Relaxed structures: Fm-3m HgF2(110) on I-42d CuGaS2(101)

3 cells of HgF2(110) on 2 of CuGaS2(101), with [001] along [010]; the film is strained by −0.2% and −4.2% in the plane and +2.9% along its normal. The learned potential PET-MAD placed the film on the substrate, for up to three pairs of terminations. DFT then relaxed up to 6 Å on each side of the interface, with the rest of the substrate held and the rest of the film rigid, and the same atoms of each slab alone.

The interface (20 Cu, 72 F, 20 Ga, 36 Hg and 40 S atoms), relaxed in r2SCAN+rVV10:
188
Lattice="5.3055 0 0 0 11.7306 0 0 0 60.48" pbc="T T F"
S 3.659 1.563 6.756
S 1.006 7.428 6.756
Cu 5.232 0.267 7.31
Cu 2.58 6.132 7.31
Cu 5.001 2.854 7.962
Cu 2.348 8.719 7.962
S 4.074 4.95 8.262
S 1.421 10.816 8.262
Ga 2.738 0.956 8.713
Ga 0.085 6.821 8.713
S 1.361 2.685 9.419
S 4.013 8.55 9.419
Ga 2.645 4.486 10.008
Ga 5.298 10.351 10.008
S 3.971 0.38 10.592
S 1.318 6.245 10.592
Cu 0.001 2.138 11.17
Cu 2.654 8.004 11.17
S 3.982 3.899 11.769
S 1.329 9.764 11.769
Cu 0 5.665 12.36
Cu 2.653 11.53 12.36
S 1.326 1.565 12.95
S 3.979 7.43 12.95
Ga 2.653 3.332 13.543
Ga 0 9.197 13.543
S 1.324 5.098 14.135
S 3.977 10.964 14.135
Ga 0 0.999 14.726
Ga 2.653 6.865 14.726
S 3.979 2.767 15.32
S 1.326 8.632 15.32
Cu 0 4.532 15.909
Cu 2.653 10.397 15.909
S 1.329 0.433 16.501
S 3.982 6.298 16.501
Cu 2.653 2.199 17.092
Cu 0 8.065 17.092
S 1.326 3.964 17.682
S 3.979 9.83 17.682
Ga 2.653 5.732 18.275
Ga 0 11.597 18.275
S 3.977 1.633 18.867
S 1.324 7.498 18.867
Ga 0 3.399 19.458
Ga 2.653 9.264 19.458
S 3.979 5.166 20.052
S 1.326 11.032 20.052
Cu 2.653 1.066 20.641
Cu 0 6.931 20.641
S 1.329 2.832 21.233
S 3.982 8.698 21.233
Cu 2.653 4.599 21.824
Cu 0 10.464 21.824
S 3.979 0.499 22.414
S 1.326 6.364 22.414
Ga 0 2.266 23.007
Ga 2.653 8.131 23.007
S 3.977 4.032 23.599
S 1.324 9.898 23.599
Ga 0.011 5.788 24.196
Ga 2.667 11.658 24.235
S 1.302 1.68 24.816
S 4 7.57 24.759
Cu 2.662 3.436 25.378
Cu 5.269 9.377 25.357
S 1.32 5.191 25.945
S 3.979 11.112 26.039
Cu 2.691 6.918 26.51
Cu 0.02 1.156 26.669
S 1.432 8.759 26.988
S 3.893 2.867 27.177
Ga 5.223 4.629 27.704
Ga 2.671 10.474 27.868
S 3.933 6.369 28.31
S 1.341 0.521 28.47
Ga 0.049 8.067 28.617
Ga 2.611 2.306 29.22
S 1.454 4.328 29.425
S 4.174 9.833 29.466
F 4.299 2.064 29.88
F 1.114 7.544 29.992
Hg 0.283 0.195 30.954
F 2.055 1.931 31.045
Hg 0.077 4.051 31.338
F 1.542 9.993 31.305
F 4.148 6.378 31.57
Hg 4.941 8.516 31.655
F 4.872 1.76 32.432
F 4.499 10.663 32.566
F 4.169 4.158 33.102
F 1.216 7.853 33.218
Hg 2.827 2.157 33.329
F 1.518 4.131 33.282
Hg 2.776 6.066 33.34
F 1.585 0.273 33.431
Hg 2.486 9.924 33.385
F 3.855 8.099 33.718
Hg 0.155 0.236 35.341
F 4.136 2.144 35.289
F 1.492 2.197 35.336
F 4.191 5.959 35.331
F 1.544 6.073 35.32
F 3.976 10.236 35.302
Hg 0.194 4.092 35.358
Hg 0.12 7.981 35.417
F 1.332 9.921 35.39
F 1.495 0.216 37.359
F 4.155 0.22 37.355
Hg 2.826 2.174 37.357
F 1.495 4.127 37.359
F 4.155 4.131 37.355
Hg 2.826 6.084 37.357
F 1.495 8.037 37.359
F 4.155 8.041 37.355
Hg 2.826 9.994 37.357
Hg 0.173 0.219 39.372
F 1.502 2.175 39.37
F 4.147 2.171 39.374
Hg 0.173 4.129 39.372
F 1.502 6.086 39.37
F 4.147 6.082 39.374
Hg 0.173 8.039 39.372
F 1.502 9.996 39.37
F 4.147 9.992 39.374
F 1.495 0.216 41.389
F 4.155 0.22 41.385
Hg 2.826 2.174 41.387
F 1.495 4.127 41.389
F 4.155 4.131 41.385
Hg 2.826 6.084 41.387
F 1.495 8.037 41.389
F 4.155 8.041 41.385
Hg 2.826 9.994 41.387
Hg 0.173 0.219 43.402
F 1.502 2.175 43.4
F 4.147 2.171 43.404
Hg 0.173 4.129 43.402
F 1.502 6.086 43.4
F 4.147 6.082 43.404
Hg 0.173 8.039 43.402
F 1.502 9.996 43.4
F 4.147 9.992 43.404
F 1.495 0.216 45.419
F 4.155 0.22 45.415
Hg 2.826 2.174 45.417
F 1.495 4.127 45.419
F 4.155 4.131 45.415
Hg 2.826 6.084 45.417
F 1.495 8.037 45.419
F 4.155 8.041 45.415
Hg 2.826 9.994 45.417
Hg 0.173 0.219 47.433
F 1.502 2.175 47.43
F 4.147 2.171 47.434
Hg 0.173 4.129 47.433
F 1.502 6.086 47.43
F 4.147 6.082 47.434
Hg 0.173 8.039 47.433
F 1.502 9.996 47.43
F 4.147 9.992 47.434
F 4.149 0.14 49.438
F 1.497 0.302 49.442
Hg 2.826 2.175 49.441
F 4.149 4.051 49.438
F 1.497 4.212 49.442
Hg 2.826 6.085 49.441
F 4.149 7.961 49.438
F 1.497 8.122 49.442
Hg 2.826 9.995 49.441
Hg 0.171 0.221 51.526
F 4.166 1.963 51.468
F 1.485 2.39 51.465
Hg 0.171 4.131 51.526
F 4.166 5.873 51.468
F 1.485 6.301 51.465
Hg 0.171 8.041 51.526
F 4.166 9.783 51.468
F 1.485 10.211 51.465
Hg 2.826 2.18 53.562
Hg 2.826 6.09 53.562
Hg 2.826 10.001 53.562
F 1.503 0.633 53.66
F 4.141 3.733 53.652
F 1.503 4.543 53.66
F 4.141 7.643 53.652
F 1.503 8.454 53.66
F 4.141 11.554 53.652

The strained slab of Fm-3m HgF2(110) alone (72 F and 36 Hg atoms), relaxed in r2SCAN+rVV10:
108
Lattice="5.3055 0 0 0 11.7306 0 0 0 35.84" pbc="T T F"
F 1.494 1.77 6.732
F 4.159 2.578 6.73
F 1.483 5.68 6.731
F 4.162 6.495 6.724
F 1.487 9.587 6.728
F 4.164 10.401 6.723
Hg 0.179 0.221 6.822
Hg 0.168 4.131 6.833
Hg 0.168 8.043 6.824
Hg 2.83 2.179 8.832
Hg 2.828 6.083 8.827
Hg 2.828 10.002 8.825
F 1.51 0.023 8.879
F 4.149 0.43 8.873
F 1.502 3.923 8.877
F 4.156 4.331 8.88
F 1.52 7.831 8.878
F 4.137 8.241 8.881
Hg 0.173 0.216 10.897
F 1.501 2.085 10.88
F 4.157 2.263 10.885
Hg 0.18 4.133 10.898
F 1.513 5.997 10.877
F 4.146 6.175 10.877
Hg 0.177 8.041 10.897
F 1.515 9.907 10.879
F 4.141 10.083 10.881
F 1.495 0.221 12.885
F 4.155 0.225 12.881
Hg 2.826 2.178 12.884
F 1.495 4.131 12.885
F 4.155 4.135 12.881
Hg 2.826 6.088 12.884
F 1.495 8.041 12.885
F 4.155 8.045 12.881
Hg 2.826 9.998 12.884
Hg 0.173 0.223 14.899
F 1.502 2.18 14.896
F 4.147 2.176 14.9
Hg 0.173 4.133 14.899
F 1.502 6.09 14.896
F 4.147 6.086 14.9
Hg 0.173 8.043 14.899
F 1.502 10 14.896
F 4.147 9.996 14.9
F 1.495 0.221 16.916
F 4.155 0.225 16.911
Hg 2.826 2.178 16.914
F 1.495 4.131 16.916
F 4.155 4.135 16.911
Hg 2.826 6.088 16.914
F 1.495 8.041 16.916
F 4.155 8.045 16.911
Hg 2.826 9.998 16.914
Hg 0.173 0.223 18.929
F 1.502 2.18 18.927
F 4.147 2.176 18.931
Hg 0.173 4.133 18.929
F 1.502 6.09 18.927
F 4.147 6.086 18.931
Hg 0.173 8.043 18.929
F 1.502 10 18.927
F 4.147 9.996 18.931
F 1.495 0.221 20.946
F 4.155 0.225 20.942
Hg 2.826 2.178 20.944
F 1.495 4.131 20.946
F 4.155 4.135 20.942
Hg 2.826 6.088 20.944
F 1.495 8.041 20.946
F 4.155 8.045 20.942
Hg 2.826 9.998 20.944
Hg 0.173 0.223 22.959
F 1.502 2.18 22.957
F 4.147 2.176 22.961
Hg 0.173 4.133 22.959
F 1.502 6.09 22.957
F 4.147 6.086 22.961
Hg 0.173 8.043 22.959
F 1.502 10 22.957
F 4.147 9.996 22.961
F 4.149 0.144 24.965
F 1.498 0.306 24.969
Hg 2.826 2.179 24.967
F 4.149 4.055 24.965
F 1.498 4.216 24.969
Hg 2.826 6.089 24.967
F 4.149 7.965 24.965
F 1.498 8.127 24.969
Hg 2.826 9.999 24.967
F 4.166 1.967 26.994
F 1.485 2.395 26.992
F 4.166 5.877 26.994
F 1.485 6.305 26.992
F 4.166 9.787 26.994
F 1.485 10.215 26.992
Hg 0.172 0.225 27.052
Hg 0.172 4.136 27.052
Hg 0.172 8.046 27.052
Hg 2.826 2.184 29.089
Hg 2.826 6.095 29.089
Hg 2.826 10.005 29.089
F 1.503 0.637 29.187
F 4.141 3.737 29.179
F 1.503 4.548 29.187
F 4.141 7.648 29.179
F 1.503 8.458 29.187
F 4.141 11.558 29.179

The interface (20 Cu, 72 F, 20 Ga, 36 Hg and 40 S atoms), relaxed in r2SCAN+rVV10:
188
Lattice="5.3055 0 0 0 11.7306 0 0 0 60.48" pbc="T T F"
S 3.98 5.031 6.782
S 1.327 10.896 6.782
S 1.266 2.735 7.769
S 3.919 8.601 7.769
Ga 2.272 0.771 7.907
Ga 4.925 6.636 7.907
Ga 2.645 4.394 8.461
Ga 5.298 10.259 8.461
S 4.054 0.371 9.19
S 1.401 6.236 9.19
Cu 0.099 2.175 9.65
Cu 2.752 8.04 9.65
S 3.967 3.873 10.292
S 1.314 9.738 10.292
Cu 5.272 5.646 10.873
Cu 2.62 11.511 10.873
S 1.327 1.569 11.484
S 3.98 7.435 11.484
Ga 2.653 3.332 12.074
Ga 0 9.197 12.074
S 1.324 5.098 12.665
S 3.977 10.964 12.665
Ga 0 0.999 13.257
Ga 2.653 6.865 13.257
S 3.979 2.767 13.85
S 1.326 8.632 13.85
Cu 0 4.532 14.44
Cu 2.653 10.397 14.44
S 1.329 0.433 15.031
S 3.982 6.298 15.031
Cu 2.653 2.199 15.623
Cu 0 8.065 15.623
S 1.326 3.964 16.212
S 3.979 9.83 16.212
Ga 2.653 5.732 16.806
Ga 0 11.597 16.806
S 3.977 1.633 17.397
S 1.324 7.498 17.397
Ga 0 3.399 17.989
Ga 2.653 9.264 17.989
S 3.979 5.166 18.582
S 1.326 11.032 18.582
Cu 2.653 1.066 19.172
Cu 0 6.931 19.172
S 1.329 2.832 19.763
S 3.982 8.698 19.763
Cu 2.653 4.599 20.354
Cu 0 10.464 20.354
S 3.979 0.499 20.944
S 1.326 6.364 20.944
Ga 0 2.266 21.537
Ga 2.653 8.131 21.537
S 3.977 4.032 22.129
S 1.324 9.898 22.129
Ga 0 5.798 22.72
Ga 2.653 11.664 22.72
S 1.326 1.701 23.314
S 3.979 7.566 23.314
Cu 2.653 3.466 23.903
Cu 0 9.331 23.903
S 1.323 5.236 24.515
S 3.991 11.098 24.476
Cu 0.001 1.135 25.079
Cu 2.694 6.971 25.118
S 4.022 2.918 25.658
S 1.322 8.732 25.66
Ga 2.638 10.511 26.23
Ga 0.02 4.675 26.331
S 1.38 0.589 26.807
S 3.951 6.421 26.954
Ga 2.779 2.3 27.47
Ga 0.002 8.21 27.468
S 3.995 10.023 27.985
S 1.432 4.089 28.064
Cu 5.206 0.19 28.427
Cu 2.544 5.951 28.716
Cu 0.401 2.645 29.324
S 1.233 7.694 29.3
S 3.783 1.649 29.396
Cu 2.438 9.506 29.45
F 1.065 10.897 29.99
F 3.572 5.57 30.396
Hg 4.851 7.547 31.028
F 1.224 1.993 31.092
F 3.536 9.746 31.191
Hg 4.654 3.79 31.381
F 0.85 5.493 31.401
Hg 4.743 11.714 31.372
F 4.163 1.844 32.455
F 3.546 7.481 32.786
F 0.835 7.88 33.15
F 0.826 11.489 33.183
Hg 2.03 1.824 33.306
F 3.402 4.082 33.286
Hg 1.964 5.783 33.325
Hg 2.224 9.555 33.26
F 0.737 3.717 33.446
F 3.431 11.372 33.397
F 0.77 1.745 35.303
F 3.396 1.819 35.259
Hg 4.683 3.757 35.314
F 0.675 5.766 35.297
F 3.325 5.865 35.26
Hg 4.785 7.689 35.298
F 3.474 9.507 35.282
F 0.822 9.643 35.277
Hg 4.772 11.57 35.307
Hg 2.102 1.814 37.296
F 0.771 3.767 37.297
F 3.431 3.771 37.293
Hg 2.102 5.725 37.296
F 0.771 7.677 37.297
F 3.431 7.681 37.293
Hg 2.102 9.635 37.296
F 0.771 11.588 37.297
F 3.431 11.591 37.293
F 0.778 1.816 39.308
F 3.423 1.812 39.312
Hg 4.755 3.769 39.311
F 0.778 5.726 39.308
F 3.423 5.722 39.312
Hg 4.755 7.68 39.311
F 0.778 9.636 39.308
F 3.423 9.632 39.312
Hg 4.755 11.59 39.311
Hg 2.102 1.814 41.326
F 0.771 3.767 41.328
F 3.431 3.771 41.324
Hg 2.102 5.725 41.326
F 0.771 7.677 41.328
F 3.431 7.681 41.324
Hg 2.102 9.635 41.326
F 0.771 11.588 41.328
F 3.431 11.591 41.324
F 0.778 1.816 43.339
F 3.423 1.812 43.343
Hg 4.755 3.769 43.341
F 0.778 5.726 43.339
F 3.423 5.722 43.343
Hg 4.755 7.68 43.341
F 0.778 9.636 43.339
F 3.423 9.632 43.343
Hg 4.755 11.59 43.341
Hg 2.102 1.814 45.356
F 0.771 3.767 45.358
F 3.431 3.771 45.354
Hg 2.102 5.725 45.356
F 0.771 7.677 45.358
F 3.431 7.681 45.354
Hg 2.102 9.635 45.356
F 0.771 11.588 45.358
F 3.431 11.591 45.354
F 0.778 1.816 47.369
F 3.423 1.812 47.373
Hg 4.755 3.769 47.371
F 0.778 5.726 47.369
F 3.423 5.722 47.373
Hg 4.755 7.68 47.371
F 0.778 9.636 47.369
F 3.423 9.632 47.373
Hg 4.755 11.59 47.371
Hg 2.102 1.815 49.379
F 3.425 3.691 49.377
F 0.773 3.853 49.381
Hg 2.102 5.726 49.379
F 3.425 7.601 49.377
F 0.773 7.763 49.381
Hg 2.102 9.636 49.379
F 3.425 11.511 49.377
F 0.773 11.673 49.381
F 3.442 1.603 51.407
F 0.761 2.031 51.404
F 3.442 5.513 51.407
F 0.761 5.941 51.404
F 3.442 9.424 51.407
F 0.761 9.851 51.404
Hg 4.753 3.772 51.464
Hg 4.753 7.682 51.464
Hg 4.753 11.592 51.464
Hg 2.102 1.821 53.501
Hg 2.102 5.731 53.501
Hg 2.102 9.641 53.501
F 0.779 0.274 53.599
F 3.417 3.374 53.591
F 0.779 4.184 53.599
F 3.417 7.284 53.591
F 0.779 8.094 53.599
F 3.417 11.194 53.591
